Relaxed point defects in CdIn2GeN4 (I-42m)

Each is one defect in a periodic cell, named by the atoms that it adds and removes. Nearby atoms may have rearranged, and its site needn't be the most stable one. Unless it was free, the lattice is the bulk crystal's, which may come from another functional.

W in place of one Cd atom (Cd7Ge8In16N32W, charge +3, atomic moments summing to 0.9 μB), loosely relaxed in HSE06:
64
Lattice="-9.9397 0 0 0 -9.9397 0 -4.9699 -4.9699 9.2714" pbc="T T T"
Cd -4.968 -9.94 0.003
Cd -9.939 -4.971 0.003
Ge -7.472 -7.469 0.075
Ge -2.469 -2.467 0.075
N -1.223 -8.717 0.921
N -8.721 -1.218 0.917
N -6.386 -8.557 1.112
N -8.558 -6.388 1.116
N -3.491 -6.448 1.09
N -1.382 -3.554 1.112
N -6.447 -3.492 1.084
N -3.551 -1.382 1.115
In -4.953 -7.465 2.308
In -7.463 -4.954 2.307
In -2.473 -4.986 2.309
In -4.985 -2.475 2.308
In -2.482 -9.978 2.372
In -7.454 -9.899 2.373
In -9.902 -7.457 2.373
In -9.98 -2.485 2.373
N -6.062 -11.015 3.53
N -3.872 -8.866 3.528
N -11.012 -6.066 3.529
N -6.043 -6.046 3.484
N -8.863 -3.876 3.53
N -3.891 -3.894 3.485
N -11.008 -11.011 3.571
N -8.867 -8.87 3.572
Ge -4.97 -9.938 4.628
Cd -7.436 -7.436 4.624
Ge -9.94 -4.968 4.629
Ge -4.97 -4.968 4.577
Cd -2.501 -2.501 4.626
Cd -7.471 -12.407 4.654
Ge -9.941 -9.937 4.682
Cd -12.407 -7.471 4.65
N -3.897 -11.028 5.736
N -6.039 -8.846 5.738
N -8.849 -6.041 5.736
N -3.902 -6.036 5.695
N -11.032 -3.899 5.738
N -6.036 -3.903 5.696
N -8.868 -11.011 5.782
N -11.012 -8.866 5.783
In -5.007 -12.424 6.894
In -4.93 -7.453 6.896
In -12.425 -5.008 6.896
In -7.454 -4.931 6.894
In -9.954 -12.436 6.96
In -12.436 -9.954 6.961
In -7.443 -9.924 6.96
In -9.924 -7.443 6.96
N -8.523 -13.531 8.152
N -11.412 -11.413 8.181
N -6.347 -11.355 8.152
N -13.53 -8.525 8.154
N -8.465 -8.467 8.18
N -11.353 -6.348 8.154
N -13.69 -13.691 8.344
N -6.188 -6.189 8.344
Ge -7.439 -12.439 9.186
Ge -12.441 -7.437 9.184
Cd -9.937 -9.941 9.269
W -4.97 -4.97 9.27

W in place of one Cd atom (Cd7Ge8In16N32W, charge +2), relaxed in HSE06:
64
Lattice="-9.9397 0 0 0 -9.9397 0 -4.9699 -4.9699 9.2714" pbc="T T T"
Cd -9.939 -4.971 0.001
Cd -4.969 0 0.001
Ge -7.467 -7.465 0.083
Ge -2.474 -2.471 0.082
N -1.265 -8.675 0.901
N -8.679 -1.261 0.89
N -6.378 -8.552 1.126
N -8.553 -6.38 1.128
N -3.501 -6.438 1.089
N -1.388 -3.561 1.125
N -6.433 -3.506 1.082
N -3.56 -1.386 1.127
In -2.461 -9.959 2.344
In -7.483 -9.918 2.341
In -9.92 -7.478 2.344
In -4.948 -7.468 2.314
In -2.472 -4.991 2.314
In -7.468 -4.947 2.313
In -9.962 -2.457 2.34
In -4.993 -2.471 2.313
N -6.075 -11.006 3.53
N -3.866 -8.874 3.532
N -11.005 -6.073 3.531
N -6.042 -6.043 3.487
N -8.873 -3.864 3.53
N -3.896 -3.897 3.488
N -11.009 -11.009 3.568
N -8.87 -8.869 3.57
Ge -4.971 -9.94 4.631
Cd -7.438 -7.437 4.615
Ge -9.94 -4.969 4.631
Ge -4.97 -4.969 4.585
Cd -2.501 -2.5 4.614
Cd -7.472 -12.407 4.657
Ge -9.94 -9.939 4.68
Cd -12.406 -7.473 4.655
N -3.904 -11.041 5.737
N -6.033 -8.835 5.736
N -8.838 -6.035 5.737
N -3.9 -6.039 5.697
N -11.044 -3.906 5.736
N -6.039 -3.901 5.695
N -8.869 -11.011 5.781
N -11.011 -8.869 5.779
In -4.996 -12.446 6.918
In -4.942 -7.434 6.92
In -12.445 -4.996 6.92
In -7.433 -4.943 6.918
In -9.961 -12.439 6.954
In -12.437 -9.96 6.954
In -7.44 -9.917 6.953
In -9.919 -7.442 6.954
N -8.532 -13.524 8.14
N -6.355 -11.347 8.14
N -13.522 -8.534 8.142
N -11.346 -6.357 8.142
N -11.406 -11.407 8.183
N -8.472 -8.473 8.182
N -13.66 -13.66 8.358
N -6.219 -6.219 8.357
Ge -7.444 -12.436 9.186
Ge -12.435 -7.444 9.186
Cd -9.936 -9.942 9.267
W -4.97 -4.969 9.268

V in place of one Cd atom (Cd7Ge8In16N32V, charge +3), relaxed in r2SCAN:
64
Lattice="-9.9397 0 0 0 -9.9397 0 -4.9699 -4.9699 9.2714" pbc="T T T"
Cd 0 -4.973 0.001
Cd -4.967 0 0.002
Ge -7.495 -7.496 0.059
Ge -2.442 -2.443 0.058
N -1.164 -8.775 0.921
N -8.786 -1.154 0.908
N -6.394 -8.568 1.098
N -3.483 -6.456 1.088
N -8.568 -6.4 1.099
N -6.457 -3.483 1.088
N -1.371 -3.545 1.097
N -3.539 -1.371 1.098
In -4.958 -7.474 2.299
In -7.473 -4.961 2.298
In -2.465 -4.98 2.298
In -4.977 -2.466 2.297
In -2.465 -9.975 2.362
In -7.473 -9.9 2.363
In -9.903 -7.476 2.362
In -9.98 -2.467 2.363
N -6.064 -11.011 3.522
N -3.87 -8.868 3.522
N -11.01 -6.07 3.521
N -6.048 -6.052 3.473
N -8.869 -3.876 3.523
N -3.888 -3.891 3.473
N -11.012 -11.015 3.593
N -8.865 -8.868 3.593
Cd -7.474 -12.405 4.645
Ge -4.969 -9.939 4.629
Cd -12.408 -7.471 4.644
Cd -7.437 -7.435 4.631
Ge -9.94 -4.971 4.63
Ge -4.971 -4.969 4.563
Cd -2.505 -2.503 4.633
Ge -9.941 -9.938 4.699
N -3.899 -11.031 5.743
N -6.037 -8.842 5.741
N -8.847 -6.04 5.743
N -3.899 -6.04 5.676
N -11.036 -3.903 5.741
N -6.041 -3.898 5.672
N -8.862 -11.016 5.793
N -11.018 -8.86 5.793
In -5.008 -12.441 6.902
In -4.935 -7.435 6.904
In -12.444 -5.005 6.905
In -7.437 -4.933 6.901
In -9.95 -12.444 6.966
In -12.444 -9.947 6.968
In -7.434 -9.929 6.966
In -9.932 -7.434 6.969
N -8.513 -13.539 8.165
N -11.423 -11.423 8.179
N -6.341 -11.366 8.166
N -13.54 -8.513 8.168
N -8.455 -8.455 8.179
N -11.367 -6.34 8.17
N -13.745 -13.744 8.346
N -6.135 -6.134 8.347
Ge -7.416 -12.465 9.205
Ge -12.465 -7.416 9.204
Cd -9.937 -9.941 9.266
V -4.97 -4.968 9.266

V in place of one Cd atom (Cd7Ge8In16N32V, charge +1, atomic moments summing to 1.8 μB), relaxed in r2SCAN:
64
Lattice="-9.9397 0 0 0 -9.9397 0 -4.9699 -4.9699 9.2714" pbc="T T T"
Ge -7.489 -7.489 0.029
Cd -9.94 -4.97 0.004
Ge -2.451 -2.449 0.024
Cd -4.969 -0.001 0.002
N -1.277 -8.659 0.976
N -8.664 -1.271 0.97
N -6.383 -8.548 1.103
N -8.546 -6.386 1.103
N -3.515 -6.423 1.093
N -1.392 -3.553 1.102
N -6.425 -3.515 1.09
N -3.551 -1.392 1.103
In -7.474 -9.937 2.32
In -2.465 -9.942 2.321
In -9.936 -7.473 2.322
In -4.965 -7.465 2.307
In -7.465 -4.965 2.306
In -2.474 -4.973 2.307
In -9.94 -2.464 2.318
In -4.973 -2.475 2.305
N -6.061 -11.014 3.527
N -3.876 -8.868 3.528
N -11.013 -6.063 3.527
N -6.047 -6.048 3.503
N -8.867 -3.879 3.528
N -3.892 -3.893 3.504
N -11.012 -11.016 3.554
N -8.863 -8.866 3.555
Ge -4.971 -9.939 4.629
Cd -7.45 -7.449 4.623
Ge -9.941 -4.969 4.63
Ge -4.971 -4.969 4.602
Cd -2.49 -2.49 4.622
Cd -7.46 -12.42 4.653
Ge -9.94 -9.939 4.659
Cd -12.419 -7.461 4.652
N -3.898 -11.028 5.737
N -6.039 -8.848 5.737
N -8.852 -6.042 5.737
N -3.897 -6.043 5.71
N -11.032 -3.9 5.738
N -6.042 -3.899 5.712
N -8.864 -11.015 5.761
N -11.014 -8.865 5.762
In -4.974 -12.441 6.942
In -4.966 -7.436 6.945
In -12.443 -4.975 6.944
In -7.438 -4.968 6.944
In -9.943 -12.436 6.959
In -12.435 -9.942 6.961
In -7.444 -9.934 6.959
In -9.936 -7.444 6.961
N -8.525 -13.519 8.163
N -11.393 -11.395 8.174
N -6.361 -11.354 8.163
N -13.519 -8.527 8.165
N -8.487 -8.488 8.174
N -11.354 -6.362 8.165
N -13.634 -13.634 8.287
N -6.242 -6.245 8.287
Ge -7.424 -12.457 9.238
Ge -12.463 -7.419 9.238
V -4.971 -14.902 9.265
Cd -9.94 -9.94 9.269

V in place of one Cd atom (Cd7Ge8In16N32V, charge -1, atomic moments summing to 3.2 μB), loosely relaxed in r2SCAN:
64
Lattice="-9.9397 0 0 0 -9.9397 0 -4.9699 -4.9699 9.2714" pbc="T T T"
Ge -7.474 -7.472 0.018
Ge -2.468 -2.466 0.018
V -9.918 -0.023 0.013
N -1.338 -8.603 0.97
N -8.601 -1.338 0.971
N -6.376 -8.535 1.108
N -8.534 -6.372 1.105
N -3.547 -6.392 1.093
N -1.404 -3.562 1.108
N -6.389 -3.549 1.096
N -3.566 -1.405 1.105
In -7.471 -9.95 2.3
In -2.465 -9.93 2.29
In -9.948 -7.475 2.288
In -4.966 -7.456 2.316
In -7.459 -4.965 2.316
In -2.483 -4.974 2.316
In -9.928 -2.469 2.301
In -4.973 -2.48 2.317
N -11.015 -11.015 3.533
N -6.061 -11.011 3.532
N -8.864 -8.863 3.532
N -3.876 -8.87 3.522
N -11.009 -6.065 3.521
N -6.046 -6.044 3.524
N -8.868 -3.879 3.533
N -3.895 -3.894 3.524
Ge -9.941 -9.937 4.636
Ge -4.966 -9.937 4.633
Cd -12.422 -7.457 4.644
Cd -7.452 -7.452 4.624
Ge -9.943 -4.974 4.633
Ge -4.97 -4.97 4.626
Cd -2.487 -2.487 4.624
Cd -7.455 -12.424 4.654
N -8.868 -11.01 5.744
N -3.902 -11.033 5.737
N -11.014 -8.864 5.741
N -6.028 -8.838 5.735
N -8.846 -6.037 5.736
N -3.891 -6.048 5.72
N -11.041 -3.911 5.736
N -6.044 -3.895 5.727
In -9.955 -12.435 6.943
In -12.431 -9.946 6.948
In -7.444 -9.924 6.943
In -9.932 -7.447 6.948
In -4.969 -12.451 6.979
In -4.97 -7.417 6.988
In -12.463 -4.969 6.988
In -7.428 -4.97 6.979
N -8.543 -13.5 8.155
N -11.377 -11.377 8.166
N -6.38 -11.336 8.156
N -13.502 -8.541 8.162
N -8.502 -8.503 8.166
N -11.339 -6.378 8.162
N -13.591 -13.58 8.289
N -6.3 -6.289 8.289
Ge -7.447 -12.433 9.243
Ge -12.432 -7.448 9.248
Cd -9.939 -9.94 9.264
Cd -4.972 -9.94 9.27
Cd -9.94 -4.968 9.269

V in place of one Cd atom (Cd7Ge8In16N32V, charge +2, atomic moments summing to 0.9 μB), relaxed in r2SCAN:
64
Lattice="-9.9397 0 0 0 -9.9397 0 -4.9699 -4.9699 9.2714" pbc="T T T"
Cd -9.934 -4.975 0.005
Cd -4.964 -4.972 0
Cd -4.963 -0.003 0.006
Ge -7.493 -7.499 0.057
Ge -2.437 -2.444 0.055
N -1.215 -8.723 0.926
N -8.721 -1.217 0.918
N -6.385 -8.563 1.11
N -8.555 -6.394 1.111
N -3.489 -6.449 1.089
N -1.374 -3.553 1.109
N -6.441 -3.496 1.088
N -3.542 -1.382 1.11
In -2.456 -9.958 2.344
In -7.473 -9.928 2.343
In -9.919 -7.482 2.343
In -4.954 -7.473 2.305
In -7.465 -4.962 2.305
In -2.464 -4.983 2.304
In -9.95 -2.465 2.343
In -4.974 -2.473 2.304
N -6.06 -11.016 3.531
N -3.865 -8.87 3.529
N -11.007 -6.073 3.529
N -6.041 -6.051 3.489
N -8.862 -3.877 3.531
N -3.885 -3.896 3.489
N -11.004 -11.015 3.574
N -8.862 -8.873 3.574
Ge -4.964 -9.942 4.634
Cd -7.438 -7.446 4.623
Ge -9.936 -4.974 4.633
Ge -4.965 -4.972 4.586
Cd -2.491 -2.499 4.624
Cd -7.462 -12.415 4.66
Ge -9.936 -9.941 4.686
Cd -12.409 -7.468 4.659
N -3.892 -11.036 5.743
N -6.033 -8.844 5.742
N -8.841 -6.045 5.742
N -3.895 -6.042 5.701
N -11.032 -3.904 5.742
N -6.033 -3.903 5.699
N -8.859 -11.016 5.786
N -11.011 -8.865 5.785
In -4.98 -12.449 6.928
In -4.95 -7.434 6.93
In -12.443 -4.986 6.931
In -7.428 -4.956 6.927
In -9.946 -12.443 6.968
In -12.436 -9.949 6.97
In -7.432 -9.931 6.968
In -9.928 -7.44 6.97
N -8.515 -13.534 8.161
N -11.41 -11.416 8.185
N -6.343 -11.363 8.162
N -13.527 -8.522 8.164
N -8.46 -8.467 8.184
N -11.356 -6.351 8.165
N -13.687 -13.694 8.346
N -6.183 -6.19 8.344
Ge -7.409 -12.47 9.215
Ge -12.466 -7.412 9.218
V -4.968 -4.971 9.268

V in place of one Cd atom (Cd7Ge8In16N32V, charge +3), relaxed in HSE06:
64
Lattice="-9.9397 0 0 0 -9.9397 0 -4.9699 -4.9699 9.2714" pbc="T T T"
Cd -4.967 -9.94 0.003
Cd -9.939 -4.972 0.003
Ge -7.496 -7.493 0.059
Ge -2.447 -2.444 0.059
N -1.156 -8.784 0.913
N -8.795 -1.145 0.903
N -6.397 -8.563 1.098
N -3.475 -6.464 1.094
N -8.564 -6.401 1.103
N -6.463 -3.475 1.089
N -1.376 -3.543 1.098
N -3.539 -1.376 1.103
In -4.956 -7.476 2.301
In -7.473 -4.957 2.299
In -2.463 -4.983 2.301
In -4.981 -2.466 2.3
In -2.462 -9.983 2.362
In -7.472 -9.891 2.364
In -9.896 -7.477 2.362
In -9.988 -2.467 2.364
N -6.065 -11.006 3.519
N -3.866 -8.873 3.518
N -11.005 -6.073 3.519
N -6.046 -6.05 3.469
N -8.873 -3.873 3.519
N -3.888 -3.892 3.469
N -11.01 -11.014 3.592
N -8.865 -8.868 3.592
Cd -7.475 -12.404 4.643
Ge -4.97 -9.937 4.628
Cd -12.406 -7.473 4.643
Cd -7.434 -7.433 4.634
Ge -9.941 -4.969 4.628
Ge -4.971 -4.967 4.56
Cd -2.505 -2.504 4.635
Ge -9.942 -9.937 4.698
N -3.907 -11.032 5.745
N -6.031 -8.842 5.747
N -8.847 -6.033 5.745
N -3.902 -6.038 5.675
N -11.038 -3.909 5.747
N -6.039 -3.9 5.675
N -8.866 -11.014 5.795
N -11.016 -8.863 5.798
In -5.014 -12.442 6.903
In -4.925 -7.434 6.906
In -12.446 -5.014 6.906
In -7.437 -4.925 6.904
In -9.95 -12.446 6.966
In -12.446 -9.95 6.968
In -7.434 -9.929 6.966
In -9.929 -7.434 6.968
N -8.512 -13.537 8.165
N -11.427 -11.429 8.173
N -6.341 -11.367 8.164
N -13.536 -8.512 8.167
N -8.451 -8.453 8.174
N -11.366 -6.342 8.167
N -13.753 -13.753 8.354
N -6.128 -6.129 8.353
Ge -7.415 -12.464 9.2
Ge -12.465 -7.414 9.199
Cd -9.937 -9.942 9.269
V -4.971 -4.97 9.264

V in place of one Cd atom (Cd7Ge8In16N32V, charge +2, atomic moments summing to 0.9 μB), relaxed in HSE06:
64
Lattice="-9.9397 0 0 0 -9.9397 0 -4.9699 -4.9699 9.2714" pbc="T T T"
Cd -9.935 -4.974 0.006
Cd -4.964 -4.974 0.002
V -9.935 -0.002 0.002
Cd -4.964 -0.003 0.006
Ge -7.496 -7.5 0.052
Ge -2.438 -2.441 0.053
N -1.212 -8.725 0.927
N -8.722 -1.216 0.924
N -6.388 -8.558 1.109
N -3.483 -6.454 1.094
N -8.551 -6.397 1.113
N -6.447 -3.49 1.088
N -1.38 -3.549 1.11
N -3.541 -1.386 1.113
In -2.455 -9.963 2.344
In -7.472 -9.92 2.344
In -9.913 -7.482 2.344
In -4.953 -7.474 2.305
In -7.464 -4.96 2.304
In -2.462 -4.985 2.306
In -9.957 -2.465 2.344
In -4.978 -2.473 2.305
N -6.062 -11.011 3.527
N -3.863 -8.874 3.526
N -11.002 -6.074 3.526
N -6.039 -6.05 3.485
N -8.865 -3.876 3.527
N -3.886 -3.897 3.485
N -11.004 -11.015 3.573
N -8.861 -8.872 3.573
Ge -4.966 -9.94 4.632
Cd -7.436 -7.444 4.626
Ge -9.936 -4.972 4.632
Ge -4.966 -4.969 4.582
Cd -2.492 -2.5 4.628
Cd -7.462 -12.414 4.657
Ge -9.937 -9.94 4.682
Cd -12.408 -7.469 4.657
N -3.899 -11.034 5.745
N -6.028 -8.845 5.748
N -8.842 -6.04 5.745
N -3.899 -6.039 5.699
N -11.033 -3.91 5.748
N -6.032 -3.905 5.701
N -8.863 -11.014 5.786
N -11.008 -8.869 5.788
In -4.985 -12.448 6.929
In -4.943 -7.433 6.932
In -12.445 -4.995 6.932
In -7.429 -4.952 6.929
In -9.945 -12.445 6.968
In -12.437 -9.952 6.971
In -7.433 -9.931 6.968
In -9.924 -7.441 6.97
N -8.513 -13.533 8.161
N -11.411 -11.422 8.18
N -6.345 -11.364 8.161
N -13.524 -8.522 8.163
N -8.456 -8.466 8.182
N -11.355 -6.354 8.163
N -13.691 -13.7 8.345
N -6.177 -6.186 8.345
Ge -7.407 -12.47 9.215
Ge -12.468 -7.41 9.214

V in place of one Cd atom (Cd7Ge8In16N32V, charge +1, atomic moments summing to 1.8 μB), relaxed in HSE06:
64
Lattice="-9.9397 0 0 0 -9.9397 0 -4.9699 -4.9699 9.2714" pbc="T T T"
Cd -4.969 -9.939 0.003
Ge -7.493 -7.489 0.02
Cd -9.939 -4.971 0.002
Cd -4.968 -4.97 -0.001
Ge -2.449 -2.446 0.021
N -1.278 -8.663 0.98
N -8.667 -1.275 0.979
N -6.39 -8.543 1.102
N -8.544 -6.39 1.105
N -3.511 -6.428 1.094
N -1.396 -3.552 1.102
N -6.428 -3.511 1.09
N -3.55 -1.396 1.104
In -7.474 -9.935 2.32
In -2.465 -9.946 2.322
In -9.935 -7.475 2.321
In -4.965 -7.466 2.305
In -7.464 -4.964 2.304
In -2.473 -4.976 2.306
In -9.947 -2.466 2.321
In -4.976 -2.474 2.305
N -6.061 -11.011 3.525
N -3.876 -8.869 3.523
N -11.009 -6.063 3.524
N -6.044 -6.046 3.501
N -8.867 -3.879 3.524
N -3.892 -3.894 3.5
N -11.012 -11.015 3.553
N -8.864 -8.868 3.553
Ge -4.971 -9.937 4.627
Cd -12.418 -7.461 4.65
Cd -7.448 -7.449 4.624
Ge -9.941 -4.968 4.627
Ge -4.971 -4.968 4.6
Cd -2.49 -2.491 4.626
Cd -7.46 -12.419 4.652
Ge -9.942 -9.938 4.658
N -3.902 -11.025 5.739
N -6.036 -8.849 5.741
N -8.853 -6.037 5.738
N -3.899 -6.04 5.711
N -11.03 -3.904 5.742
N -6.039 -3.9 5.715
N -8.867 -11.012 5.764
N -11.013 -8.867 5.766
In -4.973 -12.441 6.945
In -4.962 -7.435 6.946
In -12.444 -4.976 6.947
In -7.438 -4.964 6.944
In -9.945 -12.437 6.961
In -12.437 -9.944 6.963
In -7.442 -9.934 6.961
In -9.935 -7.442 6.962
N -8.522 -13.518 8.162
N -11.393 -11.394 8.173
N -6.361 -11.357 8.161
N -13.516 -8.523 8.164
N -8.483 -8.485 8.172
N -11.355 -6.362 8.163
N -13.638 -13.639 8.287
N -6.242 -6.244 8.284
Ge -7.42 -12.459 9.239
Ge -12.464 -7.414 9.239
V -4.972 -14.907 9.27

V in place of one Cd atom (Cd7Ge8In16N32V, charge -1, atomic moments summing to 1.8 μB), loosely relaxed in HSE06:
64
Lattice="-9.9397 0 0 0 -9.9397 0 -4.9699 -4.9699 9.2714" pbc="T T T"
V -9.939 -9.94 0.007
Ge -7.495 -7.494 0.027
Ge -2.445 -2.443 0.028
N -1.267 -8.673 0.976
N -8.669 -1.27 0.98
N -6.39 -8.546 1.104
N -8.547 -6.387 1.101
N -3.505 -6.435 1.089
N -6.434 -3.505 1.095
N -1.393 -3.549 1.104
N -3.552 -1.392 1.102
In -7.473 -9.936 2.326
In -2.466 -9.947 2.323
In -9.932 -7.474 2.322
In -4.963 -7.464 2.303
In -7.466 -4.964 2.304
In -2.476 -4.977 2.303
In -9.942 -2.467 2.326
In -4.974 -2.473 2.305
N -6.057 -11.009 3.527
N -3.877 -8.868 3.522
N -11.011 -6.063 3.521
N -6.044 -6.044 3.499
N -8.87 -3.882 3.527
N -3.895 -3.895 3.5
N -11.011 -11.011 3.555
N -8.868 -8.868 3.556
Cd -7.46 -12.418 4.645
Ge -4.966 -9.938 4.631
Cd -12.418 -7.461 4.645
Cd -7.448 -7.448 4.62
Ge -9.941 -4.974 4.631
Ge -4.969 -4.971 4.601
Cd -2.491 -2.491 4.621
Ge -9.941 -9.939 4.664
N -3.898 -11.026 5.741
N -6.036 -8.847 5.738
N -8.853 -6.042 5.741
N -3.898 -6.041 5.71
N -11.032 -3.904 5.737
N -6.04 -3.899 5.707
N -8.867 -11.013 5.767
N -11.015 -8.865 5.764
In -4.975 -12.444 6.941
In -4.967 -7.433 6.946
In -12.446 -4.972 6.946
In -7.435 -4.964 6.94
In -9.947 -12.439 6.961
In -12.435 -9.943 6.965
In -7.44 -9.932 6.96
In -9.937 -7.445 6.965
N -8.52 -13.518 8.159
N -11.4 -11.402 8.173
N -6.362 -11.359 8.16
N -13.518 -8.519 8.162
N -8.476 -8.478 8.172
N -11.36 -6.36 8.162
N -13.646 -13.642 8.294
N -6.237 -6.233 8.293
Ge -7.414 -12.466 9.236
Ge -12.466 -7.413 9.24
Cd -9.939 -9.94 9.27
Cd -4.97 -9.939 9.268
Cd -9.94 -4.969 9.268

Co in place of one Cd atom (Cd7CoGe8In16N32, charge +1, atomic moments summing to 1.9 μB), loosely relaxed in r2SCAN:
64
Lattice="-9.9397 0 0 0 -9.9397 0 -4.9699 -4.9699 9.2714" pbc="T T T"
Cd -4.968 -9.939 0.002
Ge -7.49 -7.49 0.043
Cd 0 -4.971 0.002
Ge -2.45 -2.449 0.044
N -1.263 -8.677 0.907
N -8.682 -1.257 0.91
N -6.376 -8.544 1.11
N -8.544 -6.379 1.111
N -3.507 -6.433 1.091
N -1.394 -3.563 1.111
N -6.431 -3.508 1.093
N -3.56 -1.395 1.112
In -7.49 -9.939 2.292
In -2.449 -9.941 2.293
In -9.938 -7.491 2.292
In -4.959 -7.469 2.313
In -7.47 -4.958 2.314
In -2.471 -4.981 2.313
In -4.981 -2.471 2.315
In -9.939 -2.45 2.293
N -11.011 -11.013 3.545
N -6.074 -11.004 3.527
N -8.866 -8.869 3.544
N -3.86 -8.872 3.524
N -11.007 -6.08 3.523
N -6.044 -6.045 3.503
N -8.876 -3.866 3.528
N -3.894 -3.897 3.504
Ge -4.968 -9.938 4.63
Cd -7.451 -7.451 4.611
Ge -9.942 -4.973 4.63
Ge -4.97 -4.97 4.609
Cd -2.489 -2.489 4.613
Cd -7.459 -12.421 4.663
Ge -9.941 -9.938 4.654
Cd -12.42 -7.459 4.666
N -3.903 -11.039 5.739
N -6.028 -8.83 5.739
N -8.839 -6.036 5.738
N -3.898 -6.041 5.723
N -11.049 -3.911 5.74
N -6.039 -3.9 5.721
N -8.867 -11.011 5.763
N -11.011 -8.867 5.766
In -9.954 -12.44 6.948
In -7.438 -9.925 6.948
In -4.97 -12.456 6.969
In -12.438 -9.949 6.955
In -9.93 -7.44 6.956
In -4.968 -7.418 6.975
In -12.461 -4.973 6.975
In -7.421 -4.97 6.969
N -8.534 -13.516 8.15
N -11.4 -11.403 8.173
N -6.364 -11.345 8.151
N -13.516 -8.533 8.158
N -8.475 -8.478 8.172
N -11.346 -6.365 8.16
N -13.652 -13.65 8.354
N -6.229 -6.227 8.355
Ge -7.423 -12.458 9.213
Ge -12.463 -7.418 9.224
Co -4.976 -14.903 9.267
Cd -9.94 -9.938 9.27

Co in place of one Cd atom (Cd7CoGe8In16N32, charge +3), loosely relaxed in r2SCAN:
64
Lattice="-9.9397 0 0 0 -9.9397 0 -4.9699 -4.9699 9.2714" pbc="T T T"
Ge -7.516 -7.51 0.073
Ge -2.428 -2.424 0.073
N -1.187 -8.751 0.91
N -8.779 -1.159 0.884
N -6.392 -8.566 1.105
N -3.486 -6.453 1.073
N -8.574 -6.391 1.107
N -6.475 -3.463 1.072
N -1.372 -3.547 1.105
N -3.547 -1.365 1.106
In -2.452 -9.954 2.339
In -7.499 -9.91 2.334
In -9.924 -7.487 2.338
In -4.959 -7.472 2.296
In -2.467 -4.979 2.296
In -7.484 -4.946 2.29
In -4.991 -2.455 2.29
In -9.968 -2.44 2.334
N -6.076 -10.999 3.516
N -3.866 -8.864 3.524
N -11.015 -6.073 3.524
N -6.054 -6.042 3.46
N -8.879 -3.863 3.516
N -3.897 -3.885 3.461
N -11.014 -11.006 3.583
N -8.872 -8.864 3.582
Cd -7.481 -12.398 4.644
Ge -4.977 -9.935 4.627
Cd -7.446 -7.427 4.613
Ge -9.944 -4.963 4.627
Ge -4.98 -4.96 4.557
Cd -2.512 -2.493 4.613
Ge -9.944 -9.933 4.695
Cd -12.415 -7.463 4.658
N -3.911 -11.036 5.738
N -6.041 -8.824 5.733
N -8.842 -6.028 5.737
N -3.908 -6.029 5.673
N -11.053 -3.897 5.733
N -6.047 -3.891 5.668
N -8.868 -11.01 5.794
N -11.021 -8.856 5.794
In -5.001 -12.458 6.92
In -4.955 -7.406 6.919
In -12.471 -4.984 6.919
In -7.42 -4.937 6.919
In -9.96 -12.443 6.96
In -12.457 -9.948 6.962
In -7.434 -9.919 6.96
In -9.93 -7.421 6.961
N -8.522 -13.532 8.148
N -6.346 -11.356 8.149
N -13.547 -8.509 8.147
N -11.369 -6.331 8.148
N -11.445 -11.432 8.174
N -8.445 -8.433 8.174
N -13.747 -13.741 8.355
N -6.137 -6.131 8.357
Ge -7.408 -12.471 9.188
Ge -12.493 -7.386 9.181
Cd -9.94 -14.904 9.264
Co -4.983 -14.895 9.269
Cd -9.944 -9.933 9.266
Cd -4.974 -9.937 9.264

Co in place of one Cd atom (Cd7CoGe8In16N32, charge -1, atomic moments summing to 2.1 μB), loosely relaxed in r2SCAN:
64
Lattice="-9.9397 0 0 0 -9.9397 0 -4.9699 -4.9699 9.2714" pbc="T T T"
Co -9.938 -9.94 0.005
Ge -7.493 -7.493 0.015
Cd -4.969 -4.97 0.001
Ge -2.448 -2.446 0.015
Cd -4.97 0 -0.001
N -1.292 -8.647 0.979
N -8.647 -1.293 0.979
N -6.382 -8.541 1.104
N -8.541 -6.381 1.102
N -3.522 -6.418 1.089
N -1.399 -3.556 1.104
N -6.417 -3.522 1.093
N -3.558 -1.398 1.102
In -7.489 -9.946 2.295
In -2.452 -9.934 2.294
In -9.945 -7.488 2.294
In -4.963 -7.465 2.307
In -7.468 -4.964 2.308
In -2.475 -4.976 2.307
In -9.933 -2.451 2.296
In -4.975 -2.472 2.308
N -11.015 -11.015 3.549
N -6.063 -11.006 3.526
N -8.865 -8.865 3.549
N -3.874 -8.871 3.525
N -11.008 -6.065 3.524
N -6.045 -6.045 3.509
N -8.873 -3.877 3.527
N -3.895 -3.894 3.51
Cd -7.458 -12.421 4.646
Ge -4.968 -9.938 4.632
Cd -12.42 -7.459 4.646
Cd -7.451 -7.451 4.622
Ge -9.941 -4.972 4.631
Ge -4.97 -4.97 4.614
Cd -2.489 -2.489 4.624
Ge -9.94 -9.939 4.652
N -3.901 -11.031 5.739
N -6.035 -8.845 5.737
N -8.847 -6.038 5.739
N -3.894 -6.044 5.716
N -11.033 -3.904 5.737
N -6.044 -3.894 5.715
N -8.864 -11.014 5.757
N -11.014 -8.864 5.756
In -4.963 -12.458 6.969
In -9.946 -12.438 6.958
In -12.436 -9.943 6.96
In -7.44 -9.933 6.957
In -9.936 -7.442 6.96
In -4.978 -7.419 6.97
In -12.459 -4.961 6.97
In -7.42 -4.976 6.969
N -8.526 -13.513 8.161
N -11.384 -11.385 8.174
N -6.367 -11.354 8.162
N -13.513 -8.526 8.163
N -8.494 -8.495 8.173
N -11.354 -6.366 8.163
N -13.615 -13.615 8.287
N -6.265 -6.265 8.287
Ge -7.416 -12.465 9.25
Cd -4.97 -9.94 9.27
Ge -12.465 -7.415 9.252
